Relaxed structures: CdMg on amorphous HfO2

The learned potential PET-MAD made the oxide and the electrode by melting and quenching. DFT then relaxed the atoms toward forces of 0.1 eV/Å.

A periodic stack of oxide and electrode (Cd27Hf42Mg27O84), relaxed in r2SCAN:
180
Lattice="10.5 0 0 0 10.5 0 0 0 26.662" pbc="T T T"
O 9.808 0.594 0.048
O 6.937 1.251 0.04
O 4.087 3.869 0.064
Hf 2.979 2.125 0.19
O 1.531 6.273 0.152
O 8.332 3.809 0.641
Hf 6.342 3.207 0.667
Hf 5.485 0.093 0.756
O 1.44 8.813 0.839
O 4.252 8.925 0.877
Hf 5.721 7.181 1.029
O 9.747 5.849 1.077
O 3.833 6.492 1.121
O 6.936 9.155 1.052
O 9.52 8.652 1.231
Hf 10.406 3.923 1.44
O 2.118 0.795 1.522
O 4.765 1.948 1.564
O 2.038 3.356 1.709
Hf 0.186 10.4 1.72
Hf 0.535 7.222 1.852
O 7.413 6.516 2.005
Hf 3.553 4.766 2.088
O 5.545 4.546 2.228
O 10.32 2.068 2.375
O 7.069 2.59 2.682
Hf 7.955 8.569 2.713
O 5.569 10.444 2.792
O 8.801 10.489 2.762
O 0.836 5.268 2.951
O 5.535 7.86 3.072
Hf 3.878 9.246 3.097
O 2.216 7.923 3.178
Hf 1.989 1.836 3.382
Hf 7.136 4.791 3.516
O 9.653 7.551 3.511
Hf 5.326 1.835 3.657
O 0.88 0.05 3.831
Hf 8.669 1.7 3.789
O 3.61 3.155 3.753
O 8.986 3.931 3.844
O 3.497 5.712 3.833
O 3.538 0.628 3.974
Hf 0.29 4.555 4.749
O 7.576 8.879 4.672
O 6.881 1.167 4.828
O 0.956 2.75 4.831
O 5.88 3.869 4.784
O 7.383 6.287 4.868
Hf 2.616 7.151 5.035
O 4.025 8.632 5.028
Hf 5.842 7.607 5.298
O 9.289 0.896 5.535
Hf 4.021 4.374 5.45
Hf 9.194 7.459 5.457
O 0.855 8.069 5.571
O 1.962 5.292 5.836
Hf 0.451 10.131 5.811
O 4.55 6.264 6.056
O 9.895 5.715 6.153
Hf 7.493 10.353 6.35
O 3.728 2.782 6.575
O 9.308 9.102 6.562
O 2.04 0.049 6.942
O 6.586 8.488 6.896
O 5.714 0.547 7.257
Hf 3.789 1.035 7.38
Mg 0.903 5.71 7.569
Mg 6.631 8.265 8.87
Cd 8.989 0.168 9.148
Cd 4.912 6 9.088
Mg 1.534 9.955 9.14
Mg 6.253 0.816 9.272
Cd 0.522 2.17 9.397
Cd 2.31 7.267 9.581
Mg 2.628 4.286 9.95
Cd 10.221 4.855 9.989
Cd 3.336 1.558 10.206
Cd 5.404 3.533 10.39
Cd 4.282 9.366 10.511
Mg 7.437 5.647 10.675
Cd 8.235 2.534 10.814
Mg 9.865 7.438 11.484
Mg 7.096 9.274 11.907
Mg 10.038 10.475 12.038
Cd 1.884 8.622 12.213
Cd 5.384 1.176 12.345
Cd 1.725 5.764 12.269
Cd 4.683 7.207 12.451
Mg 9.585 4.472 12.677
Mg 2.446 0.826 12.834
Cd 6.749 3.84 12.947
Mg 3.717 3.828 13.047
Cd 7.787 6.707 13.404
Mg 7.755 1.215 13.852
Cd 10.486 2.001 13.992
Mg 8.815 9.155 14.649
Mg 5.89 8.494 14.703
Mg 1.208 4.354 14.78
Cd 5.554 5.525 14.786
Mg 2.865 7.054 14.813
Cd 10.44 6.777 14.912
Cd 1.18 9.503 15.084
Mg 5.424 2.38 15.211
Cd 2.502 1.776 15.484
Mg 8.558 4.002 15.47
Cd 3.531 4.31 16.298
Mg 3.831 9.786 16.263
Cd 6.815 0.09 16.424
Mg 9.489 1.026 16.627
Cd 7.789 6.786 16.579
Cd 4.625 7.079 17.212
Cd 0.698 3.186 17.354
Mg 6.158 4.6 17.548
Cd 9.774 8.771 17.634
Mg 10.257 5.822 17.922
Mg 1.687 0.358 18.064
Cd 2.069 7.968 18.358
Mg 2.554 5.171 18.741
Mg 5.749 9.311 18.724
O 6.548 4.816 19.443
Mg 9.371 0.234 19.673
O 2.483 1.261 19.717
Hf 7.771 6.475 19.677
O 9.682 5.914 19.941
O 6.939 8.279 20.065
Hf 1.067 2.579 20.208
O 5.282 10.419 20.386
O 1.789 4.482 20.513
O 9.821 1.905 20.842
O 4.393 3.164 20.993
Hf 3.905 1.154 21.128
Hf 6.099 4.259 21.305
Hf 0.757 6.324 21.269
O 7.297 5.874 21.629
Hf 6.611 9.454 21.647
O 8.771 10.093 21.553
O 2.867 6.375 21.884
O 2.869 10.071 22.028
O 2.132 2.316 22.144
O 7.634 3.342 22.102
O 1.016 8.25 22.068
Hf 2.931 4.29 22.337
Hf 8.692 1.583 22.522
O 9.582 6.778 22.457
O 6.728 0.834 22.582
O 5.084 8.438 22.748
O 4.894 4.817 22.91
O 0.868 4.97 22.881
Hf 2.95 8.168 22.863
Hf 9.712 8.786 22.94
Hf 8.607 5.095 23.123
O 7.673 8.404 23.071
O 4.279 1.375 23.308
O 0.194 0.638 23.477
Hf 2.359 0.661 23.685
O 9.441 3.144 23.767
O 7.045 5.71 24.281
Hf 6.288 7.744 24.318
O 2.905 4.345 24.442
Hf 5.98 1.177 24.505
O 2.05 7.039 24.463
O 8.326 0.881 24.561
O 2.764 9.375 24.619
Hf 1.12 5.313 24.941
O 9.573 5.616 24.918
O 9.619 8.851 24.884
Hf 4.922 4.818 24.976
Hf 10.184 1.846 25.125
O 6.072 3.122 25.125
O 6.299 9.698 25.187
O 4.654 6.966 25.332
O 1.736 1.633 25.356
O 4.332 0.955 25.901
O 7.439 7.582 26.049
Hf 8.327 9.712 26.077
O 0.414 3.605 26.2
Hf 2.763 7.866 26.26
Hf 8.235 5.751 26.421
O 6.22 5.286 26.638

A periodic stack of oxide and electrode (Cd27Hf42Mg27O84), relaxed in r2SCAN:
180
Lattice="10.5 0 0 0 10.5 0 0 0 26.2729" pbc="T T T"
Hf 0.635 3.702 0
O 9.365 0.01 0.329
Hf 1.103 0.126 0.346
Hf 7.659 3.464 0.341
O 0.663 8.666 0.256
O 3.05 7.047 0.461
O 7.23 8.539 0.46
Hf 4.667 5.458 0.591
O 6.771 5.212 0.836
Hf 3.581 2.619 0.945
O 9.282 7.098 1.096
O 5.568 0.131 1.267
Hf 1.073 6.989 1.326
O 9.504 3.165 1.392
O 1.678 2.959 1.735
O 5.289 7.037 1.746
Hf 4.244 8.81 1.704
O 2.525 9.884 1.734
Hf 7.391 6.959 1.795
O 7.241 2.224 1.972
Hf 9.11 1.228 2.084
O 4.082 4.394 2.139
O 0.498 0.565 2.319
O 0.777 5.498 2.744
O 4.283 1.994 2.838
Hf 6.043 0.895 3.072
O 2.836 7.752 3.082
O 0.276 8.051 3.073
O 7.944 10.494 3.144
O 7.966 5.528 3.504
O 7.202 7.962 3.502
O 4.843 9.631 3.497
Hf 1.367 9.668 3.545
Hf 0.905 3.502 3.598
O 9.52 2.259 3.9
Hf 4.447 3.687 4.03
Hf 10.196 6.505 4.329
O 2.583 4.424 4.399
O 6.311 2.819 4.461
O 5.024 5.638 4.539
Hf 3.052 6.461 4.532
Hf 8.204 3.754 4.603
O 10.16 10.073 4.682
O 10.114 4.532 4.852
Hf 8.092 9.361 4.919
O 1.363 2.064 4.978
O 6.38 0.274 5.119
Hf 6.848 6.56 5.055
O 2.586 10.094 5.178
O 8.825 7.476 5.387
O 1.277 6.801 5.481
Hf 4.675 9.364 5.495
O 4.096 2.635 5.8
Hf 9.903 1.226 5.852
O 6.372 8.303 5.929
O 3.681 7.655 5.993
O 7.512 4.987 6.097
O 8.35 2.528 6.272
Hf 2.608 1.296 6.434
Hf 5.87 1.814 6.389
O 8.576 10.346 6.649
O 4.485 0.338 6.831
Mg 1.982 7.718 7.153
O 0.742 1.12 7.285
Mg 8.04 3.934 7.769
Mg 8.447 9.801 8.566
Cd 6.042 2.593 9.166
Mg 0.635 1.362 9.264
Cd 3.36 1.984 9.416
Cd 0.822 8.854 9.425
Mg 9.293 6.811 9.587
Cd 9.975 4 10.036
Cd 3.62 7.854 10.014
Cd 5.538 10.356 10.288
Cd 6.507 7.401 10.737
Mg 8.14 1.758 10.832
Cd 7.164 4.525 11.026
Mg 2.606 10.41 11.498
Mg 1.459 5.602 11.637
Cd 4.515 5.459 11.839
Cd 1.836 2.725 11.904
Cd 7.775 9.615 12.034
Mg 4.872 2.442 12.072
Cd 0.594 8.194 12.245
Mg 10.272 0.561 12.447
Mg 8.781 6.457 12.579
Cd 9.379 3.606 13.008
Cd 4.97 10.14 13.302
Cd 3.166 7.389 13.462
Mg 6.152 7.558 13.727
Mg 6.554 4.451 13.9
Mg 7.551 1.474 14.085
Cd 3.152 4.177 14.179
Cd 9.205 8.879 14.321
Mg 1.657 9.802 14.404
Mg 0.515 5.801 14.637
Mg 0.893 2.323 14.698
Mg 3.883 1.48 15.205
Cd 8.151 6.469 15.498
Mg 4.138 8.812 15.788
Cd 6.903 9.599 15.805
Mg 8.964 3.605 16.046
Cd 4.899 5.835 16.041
Cd 9.586 0.574 16.205
Cd 6.112 3.009 16.267
Cd 0.321 8.246 16.502
Cd 1.629 4.134 16.806
Mg 2.509 6.86 17.306
Mg 1.966 10.49 17.279
Cd 4.968 0.151 17.834
Cd 9.95 5.819 18.016
Mg 8.441 8.432 17.987
Cd 7.117 5.602 18.065
Mg 7.582 1.181 18.228
Mg 3.99 3.105 18.162
Mg 5.266 7.912 18.579
Mg 10.052 3.016 18.924
O 1.296 10.422 19.155
O 2.15 6.92 19.348
O 3.827 4.621 19.469
O 3.794 1.908 19.748
Hf 0.831 8.44 19.675
Hf 1.943 4.978 19.753
O 9.115 8.733 19.872
O 1.161 2.794 20.15
O 7.654 0.869 20.215
Hf 5.331 5.334 20.51
O 4.8 7.381 20.49
Hf 2.24 1.036 20.568
O 6.111 3.333 20.562
Hf 5.583 1.29 20.683
O 9.241 3.385 20.693
Hf 8.904 6.562 20.961
O 2.121 9.204 21.225
Hf 8.12 9.703 21.333
O 0.167 7.537 21.475
O 6.045 9.826 21.461
O 7.168 5.453 21.597
O 1.925 4.652 21.779
Hf 4.323 8.895 21.753
O 3.877 0.546 21.876
Hf 7.677 3.419 21.935
O 7.781 7.792 22.048
Hf 0.32 3.317 22.08
O 9.591 5.188 22.433
O 4.591 5.279 22.379
O 1.524 1.615 22.472
O 6.53 1.823 22.545
O 9.743 10.105 22.509
Hf 0.894 8.765 22.983
O 9.223 2.39 23.099
O 5.16 7.908 23.329
Hf 6.473 6.276 23.416
Hf 2.922 4.803 23.588
O 2.956 9.286 23.62
O 3.758 2.841 23.702
O 2.216 6.741 23.732
O 6.818 4.185 23.791
Hf 2.933 0.901 23.852
O 0.93 4.11 24.063
Hf 5.699 2.533 24.244
Hf 9.421 0.848 24.325
O 10.211 7.751 24.263
Hf 9.868 5.721 24.366
O 4.992 0.617 24.488
O 8.012 9.803 24.542
O 0.841 10.332 24.46
O 7.985 6.624 24.654
Hf 3.661 7.704 24.771
O 4.751 5.926 24.856
O 7.378 1.738 25.407
O 9.136 4.205 25.461
O 0.213 1.869 25.62
Hf 6.321 10.184 25.712
O 2.792 1.193 25.939
Hf 9.1 8.493 25.861
O 2.847 4.162 25.993
O 4.675 8.956 25.958
O 0.605 5.757 26.102
O 5.328 3.264 26.238

A periodic stack of oxide and electrode (Cd27Hf42Mg27O84), relaxed in r2SCAN:
180
Lattice="10.5 0 0 0 10.5 0 0 0 26.6101" pbc="T T T"
Hf 5.628 2.065 0.101
Hf 3.053 4.495 0.065
Hf 3.389 9.485 0.136
Hf 8.406 4.904 0.175
Hf 8.995 9.349 0.242
O 7.41 8.294 0.262
Hf 5.756 7.095 0.37
O 1.727 0.199 0.662
O 4.32 0.757 0.912
O 2.519 7.846 0.967
O 1.503 5.252 1.08
O 10.251 7.988 1.142
O 4.622 3.547 1.163
O 2.042 2.724 1.399
O 6.875 1.265 1.516
O 6.91 5.593 1.451
O 5.031 8.672 1.487
O 10.066 2.156 1.752
O 9.412 4.932 1.924
O 4.394 6.232 2.038
O 9.127 10.085 2.182
Hf 0.639 3.88 2.429
Hf 2.633 0.978 2.48
Hf 5.519 10.41 2.606
Hf 5.399 4.585 2.699
Hf 8.466 1.631 2.889
Hf 3.467 7.912 2.854
Hf 10.305 8.61 3.075
O 7.093 3.379 3.183
O 1.264 10.088 3.331
O 1.447 7.449 3.519
O 4.45 1.298 3.581
Hf 8.247 5.12 3.716
O 7.172 0.301 3.897
O 1.733 4.679 3.921
O 9.086 7.043 3.889
O 1.717 1.98 4.028
O 9.59 3.555 4.031
O 4.923 9.019 4.014
O 6.29 5.791 4.173
O 4.381 3.873 4.343
O 9.497 1.148 4.723
O 3.524 7.176 4.878
O 9.91 9.165 5.088
Hf 0.869 0.196 5.217
Hf 1.709 6.25 5.166
Hf 5.468 2.327 5.433
Hf 2.35 3.296 5.488
Hf 4.926 5.708 5.732
Hf 7.872 0.135 5.819
O 8.489 5.304 5.776
Hf 9.037 7.363 5.924
O 7.542 2.25 6.003
Hf 9.688 2.847 6.033
Hf 4.495 9.126 5.952
O 2.648 9.976 5.979
O 5.756 0.24 6.094
O 0.652 4.302 6.243
O 3.04 5.14 6.287
O 3.759 2.17 6.421
O 1.076 1.856 6.452
O 5.756 4.1 6.549
O 0.377 6.939 6.54
O 7.709 8.727 6.554
O 5.337 7.402 6.732
Mg 7.473 4.414 7.35
Mg 2.715 0.893 7.599
Mg 0.256 5.383 7.889
Mg 6.67 7.937 8.148
Cd 9.854 0.475 8.266
Cd 4.306 9.449 9.239
Cd 9.236 3.109 9.284
Cd 1.42 9.146 9.423
Cd 8.257 5.901 9.586
Cd 4.461 1.735 10.058
Cd 6.849 10.362 10.121
Cd 1.228 1.548 10.21
Mg 3.538 6.911 10.242
Cd 9.077 8.6 10.243
Mg 0.566 6.435 10.851
Mg 2.818 3.941 11.034
Mg 6.601 3.719 11.133
Mg 8.825 1.411 11.644
Cd 5.228 8.489 12.076
Cd 0.321 9.755 12.284
Cd 3 0.304 12.437
Cd 7.409 6.41 12.362
Mg 9.46 4.306 12.454
Cd 5.862 0.898 12.669
Mg 7.964 9.231 12.924
Cd 1.055 2.375 13.04
Mg 2.532 7.886 12.985
Mg 4.7 5.643 13.114
Cd 10.127 7.099 13.533
Cd 4.067 2.905 13.624
Mg 1.765 5.088 13.606
Mg 7.178 2.966 14.176
Mg 9.602 0.721 14.592
Mg 6.157 7.683 14.846
Cd 4.02 9.711 14.838
Cd 6.868 0.098 15.247
Mg 8.375 5.568 15.299
Mg 1.175 8.916 15.442
Cd 2.062 1.248 15.559
Mg 10.428 3.323 15.598
Cd 8.762 8.525 15.741
Cd 5.578 4.782 15.847
Mg 3.479 6.892 15.78
Cd 0.768 6.051 16.08
Mg 4.935 1.813 16.304
Mg 2.826 3.955 16.323
Cd 8.011 2.253 16.949
Cd 10.287 0.169 17.357
Cd 5.098 9.157 17.442
Cd 6.85 6.884 17.765
Mg 9.918 7.44 18.073
Mg 6.988 4.167 18.771
Mg 6.519 0.607 18.931
Mg 9.35 1.703 19.635
O 0.174 8.024 19.757
Hf 0.916 9.912 20.047
O 2.906 9.866 20.134
O 1.211 1.537 20.181
O 5.003 0.879 20.304
O 3.626 3.649 20.268
O 7.621 1.028 20.571
Hf 3.158 1.73 20.664
O 8.958 5.856 20.718
Hf 4.665 9.063 20.677
O 6.902 3.864 20.759
O 4.969 6.977 20.788
O 6.718 8.92 20.882
Hf 7.199 6.955 20.988
O 9.638 2.969 21.094
O 9.944 0.093 21.21
Hf 3.715 5.366 21.239
O 1.908 6.019 21.327
Hf 0.188 6.993 21.485
Hf 6.148 2.117 21.645
Hf 8.504 4.321 22.03
O 8.832 8.008 22.119
Hf 8.117 10.022 22.06
O 1.133 8.649 22.237
O 2.187 0.886 22.372
Hf 0.167 1.795 22.401
O 4.247 2.269 22.41
O 6.381 0.446 22.714
O 4.144 9.218 22.694
O 7.157 5.934 22.771
O 1.513 3.353 23.03
O 4.43 5.068 23.015
O 9.97 5.82 23.159
O 6.966 3.201 23.33
O 8.985 0.857 23.35
Hf 2.244 9.652 23.538
O 9.501 3.271 23.568
O 7.29 8.814 23.895
Hf 2.954 2.173 24.009
Hf 8.536 7.204 24.176
Hf 5.577 9.851 24.235
Hf 5.764 4.713 24.392
O 1.126 0.996 24.506
Hf 0.456 4.469 24.527
O 3.712 0.322 24.787
Hf 8.31 2.051 24.846
O 4.503 3.115 25.131
O 1.929 5.728 25.194
O 9.843 8.374 25.205
O 2.035 8.661 25.246
O 6.545 0.887 25.302
O 7.19 6.057 25.359
O 1.892 3.179 25.567
O 4.908 8.502 25.597
O 9.794 5.914 25.713
O 4.675 5.628 25.934
O 7.122 3.443 26.039
O 9.768 3.359 25.966
O 9.31 0.754 26.103
Hf 1.017 7.21 26.305
Hf 0.651 1.696 26.531
